Relaxed structures from a DFT study of a vacancy of Zr in free-standing monolayer ZrNCl (β)

They can include metastable forms and reference structures, such as a clean host or a free molecule. Learned potentials proposed many of the starting structures, and made any amorphous part.

A slab (Cl54N54Zr53, charge +1, net moment 1 μB), relaxed in HSE06:
161
Lattice="16.2183 9.3637 0 -16.2183 9.3637 0 0 0 22" pbc="T T F"
Cl -3.709 2.176 7.791
Cl 0.005 2.05 7.955
Cl 3.614 2.115 7.975
Cl -1.827 5.135 8.022
Cl -5.386 5.19 8.008
Cl 1.773 5.242 7.958
Cl 5.399 5.218 7.974
Cl 8.989 5.203 7.972
Cl -10.789 8.296 7.96
Cl -7.194 8.303 7.983
Cl -3.605 8.314 7.989
Cl -0.015 8.344 7.98
Cl 3.61 8.339 7.979
Cl 7.221 8.328 7.986
Cl 10.864 8.371 8.003
Cl -9.011 11.436 7.972
Cl -5.419 11.431 7.977
Cl -1.817 11.439 7.987
Cl 1.809 11.44 7.985
Cl 5.433 11.433 7.988
Cl 9.037 11.437 8.006
Cl -0.016 14.526 8.005
Cl 3.632 14.545 7.968
Cl 7.25 14.537 7.985
Cl -3.636 14.566 7.962
Cl -1.706 17.706 8.029
Cl 1.579 17.788 8.184
Zr -2.055 1.225 9.34
Zr 1.949 1.126 9.802
Zr -3.637 4.221 9.834
Zr 0.006 4.215 9.766
Zr 3.617 4.206 9.769
Zr 7.191 4.152 9.775
Zr -8.997 7.268 9.777
Zr -5.42 7.299 9.79
Zr -1.805 7.326 9.788
Zr 1.807 7.318 9.766
Zr 5.403 7.29 9.781
Zr 8.981 7.262 9.779
Zr -10.78 10.394 9.773
Zr -7.218 10.397 9.779
Zr -3.62 10.404 9.785
Zr 0 10.419 9.79
Zr 3.614 10.404 9.785
Zr 7.2 10.4 9.792
Zr 10.763 10.399 9.825
Zr -5.435 13.504 9.765
Zr -1.833 13.483 9.79
Zr 1.832 13.481 9.793
Zr 5.426 13.512 9.782
Zr 9.01 13.523 9.796
Zr -3.633 16.614 9.759
Zr 3.642 16.617 9.776
Zr 0.013 16.43 9.874
N 5.393 3.121 10.216
N 1.778 3.212 10.176
N -7.194 6.223 10.242
N 7.193 6.235 10.227
N -3.609 6.269 10.244
N -0.001 6.281 10.209
N 3.597 6.266 10.222
N -12.562 9.346 10.165
N -9.002 9.345 10.225
N -5.415 9.364 10.236
N -1.809 9.383 10.238
N 1.804 9.384 10.231
N 5.413 9.361 10.238
N 9.003 9.351 10.24
N 12.692 9.471 10.24
N -7.232 12.473 10.22
N -3.636 12.474 10.228
N -0.005 12.485 10.239
N 3.634 12.469 10.235
N 7.234 12.474 10.242
N 1.863 15.542 10.198
N -5.43 15.59 10.202
N -1.892 15.562 10.206
N 5.443 15.58 10.216
N -1.848 2.995 10.303
N -5.374 3.107 10.253
N 15.861 9.476 10.653
N 14.994 9.644 11.408
N 1.933 1.129 11.782
N -0.034 4.246 11.886
N 3.593 4.172 11.915
N 7.187 4.153 11.926
N -12.575 7.262 11.88
N -8.993 7.27 11.929
N -5.416 7.295 11.946
N -1.804 7.31 11.938
N 1.806 7.309 11.923
N 5.398 7.278 11.935
N 8.989 7.264 11.926
N 12.537 7.281 11.875
N -10.81 10.397 11.923
N -7.221 10.401 11.933
N -3.618 10.405 11.939
N -0.001 10.41 11.942
N 3.614 10.398 11.941
N 7.211 10.396 11.947
N 10.814 10.357 11.949
N -5.439 13.511 11.917
N -1.826 13.497 11.938
N 1.823 13.489 11.945
N 5.431 13.511 11.933
N 9.041 13.505 11.946
N -0.001 16.375 11.859
N -3.594 4.218 11.958
Zr 1.793 3.092 12.348
Zr -1.746 3.317 12.432
Zr -10.804 6.237 12.379
Zr -7.21 6.24 12.397
Zr 3.596 6.241 12.384
Zr 7.182 6.222 12.385
Zr -3.618 6.304 12.405
Zr 0.019 6.316 12.375
Zr 12.573 9.225 12.394
Zr -12.654 9.349 12.369
Zr 8.986 9.337 12.397
Zr -9.027 9.354 12.388
Zr -5.425 9.379 12.396
Zr -1.805 9.395 12.396
Zr 1.808 9.386 12.391
Zr 5.401 9.356 12.397
Zr -10.838 12.466 12.37
Zr -7.238 12.472 12.38
Zr -3.624 12.483 12.391
Zr 0.003 12.497 12.394
Zr 3.619 12.482 12.4
Zr 7.213 12.478 12.397
Zr 10.817 12.476 12.396
Zr -5.453 15.564 12.368
Zr -1.789 15.588 12.399
Zr 1.814 15.602 12.409
Cl -0.142 2.017 13.883
Cl -3.422 1.981 14.02
Cl 14.257 8.287 14.096
Cl 1.938 17.604 14.109
Cl 3.561 2.085 14.158
Cl -8.981 5.186 14.18
Cl -5.379 5.178 14.194
Cl -1.791 5.244 14.199
Cl 1.764 5.202 14.155
Cl 5.385 5.194 14.173
Cl 8.988 5.193 14.174
Cl -10.783 8.308 14.161
Cl -7.206 8.318 14.185
Cl -3.609 8.333 14.195
Cl 0.001 8.333 14.186
Cl 3.6 8.314 14.183
Cl 7.208 8.307 14.187
Cl 10.799 8.304 14.165
Cl -9.027 11.442 14.175
Cl -5.427 11.448 14.181
Cl -1.819 11.438 14.188
Cl 1.811 11.428 14.191
Cl 5.427 11.431 14.19
Cl 9.059 11.425 14.189
Cl -0.017 14.52 14.209
Cl 3.65 14.537 14.177
Cl -3.659 14.562 14.161

A slab (Cl54N54Zr53, charge +1, net moment 1 μB), relaxed in HSE06:
161
Lattice="16.2183 9.3637 0 -16.2183 9.3637 0 0 0 22" pbc="T T F"
Cl 0.008 2.049 7.852
Cl -3.575 2.115 7.913
Cl 3.594 2.116 7.911
Cl -8.98 5.203 7.941
Cl -5.392 5.205 7.948
Cl -1.792 5.242 7.91
Cl 1.81 5.243 7.91
Cl 5.411 5.205 7.948
Cl 8.999 5.204 7.941
Cl -7.238 8.324 7.949
Cl -3.626 8.334 7.935
Cl 3.645 8.334 7.935
Cl 7.258 8.324 7.949
Cl 0.009 8.365 7.919
Cl -5.444 11.434 7.938
Cl -1.823 11.433 7.917
Cl 1.841 11.433 7.917
Cl 5.463 11.434 7.938
Cl 0.009 14.488 7.902
Cl -3.634 14.559 7.901
Cl 3.652 14.559 7.901
Cl -10.894 8.365 7.953
Cl 10.914 8.366 7.955
Cl -9.051 11.441 7.958
Cl 9.07 11.441 7.958
Cl -1.598 17.765 8.055
Cl 1.616 17.764 8.054
Zr -1.775 1.184 9.606
Zr 1.793 1.184 9.605
Zr -7.179 4.158 9.746
Zr -3.597 4.209 9.743
Zr 3.616 4.21 9.741
Zr 7.198 4.158 9.746
Zr 0.009 4.281 9.677
Zr -9.007 7.28 9.741
Zr -5.417 7.293 9.745
Zr -1.81 7.338 9.72
Zr 1.828 7.339 9.719
Zr 5.436 7.294 9.745
Zr 9.026 7.28 9.742
Zr -7.241 10.402 9.745
Zr -3.634 10.404 9.73
Zr 0.009 10.414 9.721
Zr 3.653 10.404 9.73
Zr 7.26 10.402 9.746
Zr -5.427 13.519 9.722
Zr -1.833 13.462 9.71
Zr 1.851 13.462 9.71
Zr 5.446 13.519 9.721
Zr 0.009 16.393 9.726
Zr -3.593 16.638 9.714
Zr 3.611 16.637 9.712
Zr -10.854 10.409 9.769
Zr 10.873 10.408 9.771
N -1.775 3.181 10.144
N 1.794 3.181 10.142
N -1.861 15.532 10.109
N 1.88 15.531 10.108
N -5.359 3.115 10.199
N 5.377 3.115 10.198
N -10.807 6.242 10.163
N -7.205 6.238 10.194
N 7.223 6.238 10.194
N -3.599 6.268 10.185
N 0.009 6.321 10.152
N 3.617 6.269 10.185
N -12.754 9.447 10.205
N -9.055 9.365 10.194
N -5.437 9.365 10.191
N -1.812 9.398 10.172
N 1.831 9.398 10.172
N 5.455 9.365 10.191
N 9.074 9.365 10.194
N 12.774 9.447 10.208
N -7.233 12.481 10.186
N -3.638 12.474 10.17
N 0.009 12.478 10.157
N 3.656 12.474 10.169
N 7.251 12.482 10.186
N -5.393 15.605 10.164
N 0.011 0.703 11.141
N -1.204 1.056 11.646
N 1.229 1.052 11.646
N 0.01 16.464 11.706
N 0.009 4.274 11.814
N -12.591 7.292 11.819
N 12.609 7.292 11.82
N -7.155 4.149 11.893
N 7.173 4.148 11.892
N -3.544 4.172 11.889
N 3.563 4.173 11.888
N -9.006 7.273 11.885
N -5.404 7.284 11.896
N -1.8 7.326 11.87
N 1.819 7.327 11.869
N 5.422 7.285 11.896
N 9.024 7.273 11.886
N -10.893 10.367 11.897
N -7.245 10.399 11.894
N -3.626 10.408 11.883
N 0.009 10.408 11.872
N 3.644 10.408 11.882
N 7.263 10.4 11.894
N 10.911 10.367 11.898
N -5.431 13.523 11.871
N -1.809 13.496 11.861
N 1.827 13.497 11.86
N 5.449 13.523 11.87
Zr -5.343 3.108 12.336
Zr 5.361 3.107 12.335
Zr -1.683 3.188 12.326
Zr 1.703 3.187 12.324
Zr -7.195 6.235 12.345
Zr 7.213 6.235 12.345
Zr -3.589 6.264 12.341
Zr 0.009 6.341 12.324
Zr 3.607 6.265 12.34
Zr -12.729 9.285 12.313
Zr 12.744 9.284 12.315
Zr -9.052 9.354 12.342
Zr -5.426 9.369 12.344
Zr -1.808 9.4 12.33
Zr 1.826 9.4 12.33
Zr 5.445 9.37 12.344
Zr 9.07 9.354 12.342
Zr -7.231 12.48 12.338
Zr -3.615 12.49 12.331
Zr 0.009 12.492 12.311
Zr 3.634 12.49 12.331
Zr 7.25 12.48 12.338
Zr -5.401 15.593 12.322
Zr -1.762 15.606 12.305
Zr 1.779 15.606 12.304
Zr 5.419 15.593 12.322
Cl -3.371 1.996 14.01
Cl 3.39 1.996 14.009
Cl -1.841 17.623 14.017
Cl 1.864 17.62 14.02
Cl 0.011 2.4 14.148
Cl -8.984 5.194 14.125
Cl -5.357 5.181 14.131
Cl 5.375 5.181 14.13
Cl -1.777 5.263 14.103
Cl 1.796 5.263 14.102
Cl -10.857 8.31 14.098
Cl -7.223 8.317 14.132
Cl -3.603 8.336 14.128
Cl 3.621 8.336 14.128
Cl 7.241 8.317 14.132
Cl 10.876 8.31 14.099
Cl 0.009 8.355 14.124
Cl -9.078 11.43 14.127
Cl -5.43 11.448 14.126
Cl 5.448 11.448 14.126
Cl 9.096 11.431 14.128
Cl -1.804 11.45 14.12
Cl 1.822 11.45 14.12
Cl -7.216 14.557 14.125
Cl -3.616 14.562 14.096
Cl 0.009 14.563 14.1
Cl 3.635 14.562 14.095

A slab (Cl54N54Zr53, net moment 2 μB), relaxed in HSE06:
161
Lattice="16.2183 9.3637 0 -16.2183 9.3637 0 0 0 22" pbc="T T F"
Cl 12.513 11.497 7.79
Cl 0.02 2.059 7.917
Cl 1.789 5.225 7.942
Cl -3.636 14.557 7.941
Cl -1.778 17.671 7.917
Cl 3.584 2.083 8.01
Cl -5.398 5.191 7.968
Cl -1.816 5.17 7.959
Cl 5.39 5.2 7.965
Cl 8.979 5.189 7.952
Cl -10.821 8.309 7.97
Cl -7.208 8.306 7.967
Cl -3.608 8.317 7.96
Cl -0.009 8.348 7.952
Cl 3.605 8.339 7.959
Cl 7.206 8.321 7.96
Cl 10.829 8.343 7.959
Cl -9.029 11.428 7.97
Cl -5.425 11.427 7.958
Cl 5.416 11.445 7.967
Cl 9.018 11.435 7.968
Cl -1.814 11.451 7.964
Cl 1.802 11.46 7.97
Cl 7.229 14.548 7.965
Cl -0.017 14.573 8.009
Cl 3.607 14.572 7.97
Cl 1.581 17.809 8.18
Zr 14.243 10.498 9.362
Zr 0.004 4.196 9.728
Zr -3.637 16.617 9.728
Zr -3.613 4.186 9.775
Zr 3.603 4.183 9.777
Zr -9.008 7.268 9.775
Zr -5.413 7.283 9.769
Zr -1.803 7.312 9.756
Zr 1.803 7.312 9.752
Zr 5.395 7.287 9.766
Zr 8.979 7.26 9.756
Zr -10.816 10.387 9.791
Zr -7.225 10.388 9.771
Zr -3.618 10.403 9.766
Zr -0.002 10.426 9.77
Zr 3.605 10.418 9.771
Zr 7.2 10.401 9.769
Zr 10.782 10.391 9.775
Zr -9.035 13.507 9.77
Zr -5.436 13.501 9.752
Zr -1.826 13.506 9.777
Zr 1.81 13.528 9.791
Zr 5.415 13.522 9.775
Zr 9.013 13.518 9.77
Zr 3.613 16.635 9.802
Zr 1.866 1.106 9.903
Zr -0.03 16.549 9.903
N -1.831 3.025 10.194
N 5.388 3.114 10.223
N 1.771 3.197 10.198
N -7.197 6.221 10.217
N -3.601 6.244 10.207
N 7.187 6.231 10.208
N -0.002 6.272 10.181
N 3.593 6.261 10.207
N -12.596 9.343 10.215
N -9.013 9.344 10.221
N -5.414 9.353 10.214
N -1.808 9.379 10.208
N 1.8 9.387 10.208
N 5.407 9.367 10.214
N 9.005 9.351 10.207
N 12.679 9.428 10.194
N -7.235 12.466 10.208
N -3.631 12.476 10.207
N -0.008 12.495 10.223
N 3.615 12.489 10.221
N 7.227 12.477 10.217
N 10.839 12.463 10.209
N -5.438 15.584 10.181
N -1.888 15.586 10.198
N 1.824 15.592 10.214
N 5.432 15.585 10.216
N 15.875 9.558 10.573
N 15.105 10.002 11.446
N 1.976 1.165 11.888
N -3.556 4.161 11.906
N -0.042 4.224 11.856
N 3.604 4.185 11.923
N 7.192 4.153 11.92
N -8.987 7.264 11.923
N -5.4 7.272 11.92
N -1.805 7.302 11.903
N 1.795 7.309 11.902
N 5.398 7.286 11.916
N 8.987 7.267 11.903
N 12.534 7.279 11.855
N -10.801 10.396 11.94
N -7.213 10.391 11.922
N -3.616 10.401 11.916
N -0.006 10.414 11.92
N 3.608 10.406 11.922
N 7.216 10.395 11.92
N 10.832 10.355 11.906
N -5.437 13.51 11.902
N -1.828 13.505 11.923
N 1.81 13.511 11.94
N 5.429 13.506 11.923
N 9.049 13.497 11.917
N -0.025 16.425 11.887
N 3.642 16.619 11.91
Zr -1.7 3.179 12.329
Zr 0.002 6.289 12.346
Zr 12.61 9.238 12.33
Zr 10.844 12.461 12.347
Zr -5.451 15.572 12.346
Zr 1.801 3.111 12.393
Zr 5.383 3.106 12.377
Zr -7.199 6.227 12.369
Zr 7.183 6.227 12.365
Zr -3.593 6.252 12.361
Zr 3.593 6.25 12.367
Zr -9.018 9.348 12.381
Zr 9.002 9.341 12.361
Zr -12.642 9.356 12.416
Zr -5.413 9.359 12.37
Zr -1.806 9.384 12.365
Zr 1.8 9.384 12.366
Zr 5.402 9.364 12.37
Zr -7.232 12.468 12.366
Zr -3.622 12.482 12.367
Zr -0.004 12.504 12.377
Zr 3.609 12.491 12.381
Zr 7.221 12.476 12.369
Zr -1.799 15.603 12.393
Zr 1.79 15.626 12.416
Zr 5.412 15.597 12.376
Cl 12.817 11.322 13.99
Cl -0.065 2.199 14.055
Cl -1.801 5.206 14.135
Cl 10.804 8.311 14.135
Cl 14.276 8.312 14.055
Cl 3.626 2.123 14.21
Cl -5.358 5.153 14.158
Cl 1.77 5.246 14.153
Cl 5.4 5.217 14.17
Cl 8.994 5.199 14.161
Cl -10.753 8.298 14.18
Cl -7.184 8.303 14.172
Cl -3.6 8.314 14.165
Cl -0.011 8.33 14.161
Cl 3.598 8.326 14.166
Cl 7.212 8.316 14.165
Cl -9 11.444 14.176
Cl -5.417 11.439 14.166
Cl -1.823 11.433 14.17
Cl 1.803 11.427 14.176
Cl 5.431 11.426 14.172
Cl 9.073 11.419 14.158
Cl -0.031 14.517 14.21
Cl 3.651 14.519 14.18
Cl 7.253 14.534 14.169
Cl -3.664 14.563 14.153
Cl 1.955 17.593 14.158

A slab (Cl54N54Zr53), relaxed in HSE06:
161
Lattice="16.2183 9.3637 0 -16.2183 9.3637 0 0 0 22" pbc="T T F"
Cl -3.674 2.176 7.806
Cl 0.011 2.096 7.898
Cl 3.588 2.108 7.939
Cl -8.974 5.186 7.93
Cl -5.384 5.206 7.949
Cl 1.779 5.25 7.915
Cl 5.391 5.216 7.921
Cl 8.981 5.193 7.912
Cl -10.806 8.307 7.915
Cl -7.202 8.312 7.93
Cl -3.602 8.326 7.935
Cl 3.611 8.344 7.929
Cl 7.213 8.33 7.926
Cl 10.823 8.339 7.915
Cl -0.007 8.354 7.931
Cl -9.024 11.436 7.921
Cl -5.421 11.432 7.923
Cl -1.809 11.445 7.938
Cl 1.812 11.449 7.939
Cl 5.432 11.441 7.934
Cl 9.036 11.45 7.941
Cl -3.628 14.553 7.907
Cl 3.625 14.557 7.924
Cl -1.813 5.167 7.966
Cl -0.004 14.539 7.97
Cl -1.734 17.684 7.95
Cl 1.583 17.779 8.124
Zr -1.938 1.193 9.411
Zr -7.198 4.162 9.743
Zr 0.007 4.223 9.73
Zr 3.608 4.2 9.729
Zr 7.188 4.155 9.725
Zr -9.003 7.274 9.732
Zr -5.416 7.299 9.74
Zr -1.802 7.329 9.744
Zr 1.812 7.325 9.726
Zr 5.407 7.293 9.732
Zr 8.992 7.269 9.718
Zr -10.808 10.396 9.733
Zr -7.226 10.399 9.731
Zr -3.618 10.41 9.739
Zr 0.005 10.428 9.749
Zr 3.621 10.414 9.741
Zr 7.217 10.404 9.74
Zr 10.801 10.398 9.746
Zr -5.433 13.508 9.716
Zr 5.428 13.52 9.737
Zr -3.628 16.619 9.694
Zr 3.625 16.63 9.744
Zr 1.88 1.112 9.776
Zr -3.62 4.209 9.773
Zr -1.824 13.496 9.751
Zr 1.827 13.504 9.757
Zr -0.005 16.479 9.875
N 1.773 3.208 10.143
N -12.595 9.355 10.131
N 12.65 9.407 10.137
N -5.436 15.586 10.143
N -5.369 3.121 10.195
N 5.387 3.123 10.169
N -10.779 6.224 10.171
N -7.195 6.23 10.188
N 7.194 6.238 10.169
N -3.606 6.272 10.191
N 0.005 6.298 10.168
N 3.6 6.267 10.177
N -9.016 9.352 10.176
N -5.419 9.368 10.183
N -1.806 9.39 10.19
N 1.811 9.393 10.186
N 5.422 9.368 10.186
N 9.02 9.357 10.175
N -7.236 12.475 10.167
N -3.633 12.477 10.178
N 0.001 12.49 10.199
N 3.635 12.479 10.188
N 7.237 12.481 10.186
N -1.884 15.561 10.172
N 1.86 15.56 10.175
N -1.818 3.051 10.269
N 15.79 9.369 10.506
N 14.845 9.529 11.259
N 1.903 1.128 11.757
N 12.538 7.263 11.823
N -7.173 4.145 11.892
N -3.591 4.222 11.909
N 3.593 4.175 11.874
N 7.186 4.158 11.875
N -0.019 4.267 11.859
N -12.569 7.271 11.851
N -8.99 7.276 11.882
N -5.415 7.298 11.895
N -1.804 7.316 11.894
N 1.816 7.318 11.883
N 5.404 7.284 11.885
N 8.992 7.272 11.867
N -10.823 10.4 11.88
N -7.226 10.403 11.884
N -3.62 10.405 11.892
N 0.004 10.412 11.901
N 3.626 10.403 11.895
N 7.23 10.4 11.891
N 10.852 10.366 11.876
N -5.441 13.512 11.867
N -1.826 13.49 11.902
N 1.828 13.489 11.91
N 5.437 13.515 11.887
N 0 16.349 11.865
Zr 1.786 3.093 12.31
Zr 5.378 3.108 12.322
Zr -10.802 6.244 12.332
Zr -7.207 6.239 12.342
Zr 3.602 6.246 12.336
Zr 7.192 6.232 12.327
Zr -3.616 6.301 12.35
Zr 0.022 6.325 12.335
Zr 12.668 9.227 12.278
Zr 9.028 9.346 12.328
Zr -12.673 9.357 12.329
Zr -9.033 9.358 12.336
Zr -5.427 9.38 12.341
Zr -1.805 9.399 12.347
Zr 1.817 9.393 12.345
Zr 5.42 9.363 12.341
Zr -7.238 12.478 12.326
Zr -3.626 12.486 12.341
Zr 7.226 12.48 12.339
Zr 10.834 12.466 12.33
Zr -5.446 15.578 12.312
Zr -1.742 3.319 12.377
Zr 0.005 12.501 12.354
Zr 3.627 12.486 12.352
Zr -1.794 15.589 12.371
Zr 1.815 15.6 12.384
Cl -0.149 2.018 13.844
Cl -3.413 1.979 13.962
Cl 3.562 2.093 14.125
Cl -8.973 5.188 14.136
Cl -5.379 5.184 14.146
Cl 1.777 5.218 14.125
Cl 5.392 5.201 14.129
Cl 8.985 5.198 14.125
Cl -14.268 8.238 14.095
Cl -10.773 8.314 14.125
Cl -7.205 8.322 14.139
Cl 0.005 8.341 14.148
Cl 3.615 8.322 14.14
Cl 7.221 8.315 14.132
Cl 10.814 8.315 14.093
Cl 14.242 8.252 14.09
Cl -9.028 11.448 14.13
Cl -5.433 11.446 14.136
Cl 5.444 11.431 14.144
Cl 9.074 11.427 14.132
Cl -3.671 14.546 14.125
Cl 3.665 14.53 14.145
Cl -1.795 5.257 14.158
Cl -3.613 8.337 14.15
Cl -1.822 11.429 14.151
Cl 1.822 11.423 14.154
Cl -0.013 14.488 14.194

A slab (Cl54N54Zr53, charge -1, net moment 1 μB), relaxed in HSE06:
161
Lattice="16.2183 9.3637 0 -16.2183 9.3637 0 0 0 22" pbc="T T F"
Cl -3.685 2.18 7.785
Cl 0.023 2.106 7.889
Cl -8.996 5.204 7.936
Cl -5.4 5.225 7.931
Cl -1.806 5.199 7.938
Cl 1.789 5.228 7.934
Cl 5.377 5.198 7.943
Cl 8.968 5.183 7.915
Cl -7.222 8.324 7.94
Cl -3.608 8.337 7.931
Cl 3.604 8.342 7.936
Cl 7.194 8.326 7.924
Cl 10.778 8.316 7.877
Cl -0.002 8.359 7.929
Cl -9.048 11.435 7.948
Cl -5.432 11.435 7.928
Cl -1.805 11.456 7.937
Cl 1.808 11.464 7.947
Cl 5.414 11.453 7.938
Cl 9.009 11.458 7.923
Cl -3.629 14.543 7.899
Cl -1.774 17.658 7.868
Cl 3.556 2.081 8.009
Cl -10.842 8.326 7.957
Cl 0.003 14.572 7.985
Cl 3.608 14.582 7.951
Cl 1.596 17.8 8.146
Zr -1.905 1.117 9.403
Zr -7.199 4.167 9.741
Zr -3.603 4.191 9.742
Zr -0.002 4.2 9.731
Zr 7.175 4.151 9.749
Zr -5.415 7.295 9.744
Zr -1.802 7.324 9.74
Zr 1.806 7.318 9.742
Zr 5.397 7.29 9.745
Zr 8.99 7.272 9.714
Zr -3.62 10.417 9.743
Zr 7.215 10.408 9.743
Zr 10.806 10.4 9.712
Zr -5.435 13.514 9.725
Zr -3.628 16.626 9.666
Zr 3.584 4.173 9.771
Zr -12.619 7.286 9.8
Zr -9.016 7.282 9.759
Zr -10.854 10.393 9.786
Zr -7.239 10.4 9.751
Zr 0.004 10.437 9.754
Zr 3.613 10.427 9.754
Zr -1.815 13.523 9.755
Zr 1.811 13.546 9.778
Zr 5.417 13.533 9.756
Zr 1.772 1.077 9.932
Zr -0.035 16.592 9.913
N 10.783 6.229 10.139
N 12.621 9.382 10.063
N -5.374 3.13 10.167
N -1.813 3.057 10.205
N 5.377 3.12 10.21
N 1.753 3.186 10.205
N -10.788 6.232 10.2
N -7.201 6.237 10.191
N 7.189 6.238 10.177
N -3.603 6.262 10.181
N 0 6.293 10.171
N 3.594 6.261 10.192
N -12.637 9.352 10.221
N -9.032 9.358 10.204
N -5.422 9.369 10.187
N -1.807 9.394 10.186
N 1.807 9.396 10.191
N 5.416 9.374 10.189
N 9.021 9.361 10.162
N -7.24 12.477 10.182
N -3.63 12.487 10.178
N 0 12.502 10.205
N 3.619 12.496 10.2
N 7.229 12.486 10.185
N -1.873 15.585 10.172
N 1.827 15.604 10.212
N 15.863 9.489 10.48
N 14.894 9.746 11.344
N 12.559 7.292 11.804
N 10.886 10.373 11.843
N 1.948 1.168 11.912
N -7.168 4.143 11.886
N -3.565 4.188 11.884
N 3.596 4.19 11.916
N 7.188 4.164 11.898
N -0.041 4.256 11.864
N -12.571 7.262 11.912
N -8.987 7.276 11.907
N -5.406 7.289 11.896
N -1.81 7.318 11.888
N 1.804 7.32 11.893
N 5.404 7.293 11.894
N 8.997 7.28 11.862
N -10.817 10.404 11.932
N -7.221 10.404 11.9
N -3.621 10.411 11.893
N -0.001 10.419 11.905
N 3.622 10.411 11.904
N 7.24 10.401 11.89
N -5.437 13.526 11.872
N -1.826 13.501 11.905
N 1.817 13.509 11.928
N 5.436 13.512 11.903
N -0.018 16.399 11.904
Zr 12.777 9.267 12.2
Zr -1.727 3.219 12.317
Zr -7.198 6.233 12.342
Zr 7.199 6.244 12.333
Zr 10.791 6.245 12.304
Zr -3.602 6.27 12.336
Zr 0.002 6.308 12.335
Zr 3.598 6.257 12.35
Zr -5.42 9.373 12.341
Zr -1.808 9.397 12.342
Zr 1.81 9.394 12.347
Zr 5.426 9.371 12.342
Zr 9.061 9.356 12.313
Zr -7.231 12.488 12.337
Zr -3.624 12.496 12.337
Zr 7.234 12.479 12.336
Zr 10.856 12.454 12.301
Zr 1.786 3.119 12.391
Zr 5.378 3.117 12.362
Zr -10.805 6.241 12.359
Zr -12.661 9.364 12.414
Zr -9.027 9.36 12.36
Zr -0.002 12.511 12.359
Zr 3.618 12.496 12.36
Zr -1.798 15.608 12.38
Zr 1.79 15.622 12.414
Cl -0.103 2.17 14.008
Cl 12.822 11.32 13.955
Cl -5.364 5.168 14.137
Cl -1.815 5.237 14.134
Cl 8.998 5.216 14.132
Cl 14.236 8.229 14.109
Cl -3.61 8.332 14.149
Cl 7.231 8.326 14.133
Cl 10.819 8.324 14.079
Cl 9.096 11.423 14.122
Cl -5.423 11.451 14.144
Cl -3.675 14.554 14.128
Cl 3.626 2.137 14.215
Cl -8.957 5.175 14.152
Cl 5.407 5.23 14.155
Cl 1.772 5.261 14.156
Cl -10.745 8.307 14.176
Cl -7.185 8.317 14.155
Cl -0.009 8.345 14.153
Cl 3.613 8.335 14.152
Cl -1.827 11.433 14.156
Cl 1.815 11.424 14.166
Cl 5.451 11.427 14.154
Cl -9 11.458 14.161
Cl -0.024 14.486 14.215
Cl 3.666 14.51 14.177
Cl 1.966 17.583 14.178
